Relaxed surfaces of Ta4Sc3TiC8 (R-3m)

Miller indices refer to the conventional cell with roughly a = 6.4 Å, c = 15.6 Å. A slab's termination, or an adsorbate's site, needn't be the most stable one. Unless it was free, the lattice is the bulk crystal's, which may come from another functional.

A (01-12) slab (16 C, 6 Sc, 8 Ta and 2 Ti atoms), relaxed in r2SCAN with the first 16 atoms held:
32
Lattice="6.3539 0 0 0 6.3798 0 0 0 21.7418" pbc="T T F"
C 1.643 1.593 6.177
C 4.711 1.593 6.177
Sc 0 3.218 6.2
C 1.63 4.849 6.254
C 4.724 4.849 6.254
Ti 0 0.033 6.386
Ta 3.177 0.045 6.361
Ta 3.177 3.203 6.389
C 3.177 6.349 8.442
Sc 1.588 1.634 8.491
Sc 4.765 1.634 8.491
C 0 3.298 8.54
C 3.177 3.285 8.488
Ta 1.588 4.824 8.491
Ta 4.765 4.824 8.491
C 0 6.362 8.493
Ta 0 0.023 10.724
Sc 3.177 0.034 10.724
Ta 0 3.274 10.721
Ti 3.177 3.27 10.714
C 1.558 4.813 10.707
C 4.796 4.813 10.707
C 1.566 1.677 10.779
C 4.787 1.677 10.779
Ta 1.607 1.663 12.836
Ta 4.747 1.663 12.836
C 0 0.142 12.953
C 0 3.172 12.965
C 3.177 3.178 12.959
Sc 1.595 4.852 13.004
Sc 4.759 4.852 13.004
C 3.177 0.173 13.073

A (01-12) slab with H added as an adsorbate (16 C, 1 H, 6 Sc, 8 Ta and 2 Ti atoms), relaxed in r2SCAN with the first 16 atoms held:
33
Lattice="6.3539 0 0 0 6.3798 0 0 0 21.7418" pbc="T T F"
C 1.643 1.593 6.177
C 4.711 1.593 6.177
Sc 0 3.218 6.2
C 1.63 4.849 6.254
C 4.724 4.849 6.254
Ti 0 0.033 6.386
Ta 3.177 0.045 6.361
Ta 3.177 3.203 6.389
C 3.177 6.349 8.442
Sc 1.588 1.634 8.491
Sc 4.765 1.634 8.491
C 0 3.298 8.54
C 3.177 3.285 8.488
Ta 1.588 4.824 8.491
Ta 4.765 4.824 8.491
C 0 6.362 8.493
Ta 0 0.016 10.712
Sc 3.177 0.02 10.729
Ta 0 3.278 10.678
Ti 3.177 3.274 10.706
C 1.557 4.816 10.713
C 4.797 4.816 10.713
C 1.571 1.677 10.788
C 4.783 1.677 10.788
Ta 1.568 1.708 12.821
Ta 4.786 1.708 12.821
C 0 0.152 12.961
C 0 3.174 12.989
C 3.177 3.177 12.955
Sc 1.575 4.844 12.981
Sc 4.779 4.844 12.981
C 3.177 0.153 13.167
H 3.177 6.078 14.193

A (01-12) slab with H added as an adsorbate (16 C, 1 H, 6 Sc, 8 Ta and 2 Ti atoms), relaxed in r2SCAN with the first 16 atoms held:
33
Lattice="6.3539 0 0 0 6.3798 0 0 0 21.7418" pbc="T T F"
C 3.177 0.168 6.159
Sc 1.594 4.848 6.243
Sc 4.759 4.848 6.243
C 0 0.139 6.28
C 0 3.165 6.267
C 3.177 3.171 6.277
Ta 1.607 1.657 6.389
Ta 4.747 1.657 6.389
Ta 0 0.052 8.5
Sc 3.177 0.052 8.5
C 1.559 1.673 8.46
C 4.795 1.673 8.46
Ta 0 3.242 8.5
Ti 3.177 3.242 8.5
C 1.559 4.81 8.54
C 4.795 4.81 8.54
Sc 1.573 1.639 10.719
Sc 4.792 1.641 10.748
C 6.35 3.292 10.718
Ta 1.562 4.807 10.696
Ta 4.789 4.807 10.719
C 3.176 3.273 10.78
C 0 6.361 10.768
C 3.18 6.367 10.819
Ta 3.138 0.014 12.848
Ta 3.127 3.253 12.837
Ti 0.036 6.368 12.838
Sc 0 3.226 13.019
C 1.62 4.842 12.998
C 4.709 4.837 12.993
C 1.637 1.585 13.053
C 4.728 1.587 13.135
H 5.063 1.613 14.203

A (01-12) slab with Cl added as an adsorbate (16 C, 1 Cl, 6 Sc, 8 Ta and 2 Ti atoms), relaxed in r2SCAN with the first 16 atoms held:
33
Lattice="6.3539 0 0 0 6.3798 0 0 0 21.7418" pbc="T T F"
C 1.643 1.593 6.177
C 4.711 1.593 6.177
Sc 0 3.218 6.2
C 1.63 4.849 6.254
C 4.724 4.849 6.254
Ti 0 0.033 6.386
Ta 3.177 0.045 6.361
Ta 3.177 3.203 6.389
C 3.177 6.349 8.442
Sc 1.588 1.634 8.491
Sc 4.765 1.634 8.491
C 0 3.298 8.54
C 3.177 3.285 8.488
Ta 1.588 4.824 8.491
Ta 4.765 4.824 8.491
C 0 6.362 8.493
Ta 0 3.289 10.749
C 1.554 4.815 10.709
C 4.8 4.815 10.709
Ta 0 0 10.755
Sc 3.177 0.021 10.751
C 1.582 1.678 10.766
C 4.772 1.678 10.766
Ti 3.177 3.278 10.763
Ta 1.608 1.666 12.826
Ta 4.746 1.666 12.826
C 0 0.208 12.85
C 0 3.103 12.881
C 3.177 3.196 12.918
C 3.177 0.172 13.089
Sc 1.552 4.861 13.186
Sc 4.802 4.861 13.186
Cl 0 4.865 15.286

A (01-12) slab with Cl added as an adsorbate (16 C, 1 Cl, 6 Sc, 8 Ta and 2 Ti atoms), relaxed in r2SCAN with the first 16 atoms held:
33
Lattice="6.3539 0 0 0 6.3798 0 0 0 21.7418" pbc="T T F"
C 3.177 0.168 6.159
Sc 1.594 4.848 6.243
Sc 4.759 4.848 6.243
C 0 0.139 6.28
C 0 3.165 6.267
C 3.177 3.171 6.277
Ta 1.607 1.657 6.389
Ta 4.747 1.657 6.389
Ta 0 0.052 8.5
Sc 3.177 0.052 8.5
C 1.559 1.673 8.46
C 4.795 1.673 8.46
Ta 0 3.242 8.5
Ti 3.177 3.242 8.5
C 1.559 4.81 8.54
C 4.795 4.81 8.54
Sc 1.588 1.649 10.732
Sc 4.766 1.649 10.732
C 0 3.291 10.706
C 0 6.372 10.728
C 3.177 3.282 10.753
Ta 1.592 4.786 10.753
Ta 4.762 4.786 10.753
C 3.177 6.353 10.798
Ti 0 0.031 12.822
Ta 3.177 0.024 12.862
C 1.591 4.902 12.937
C 4.763 4.902 12.937
C 1.645 1.594 13.036
C 4.71 1.593 13.036
Ta 3.177 3.132 13.078
Sc 0 3.234 13.074
Cl 3.177 3.394 15.451
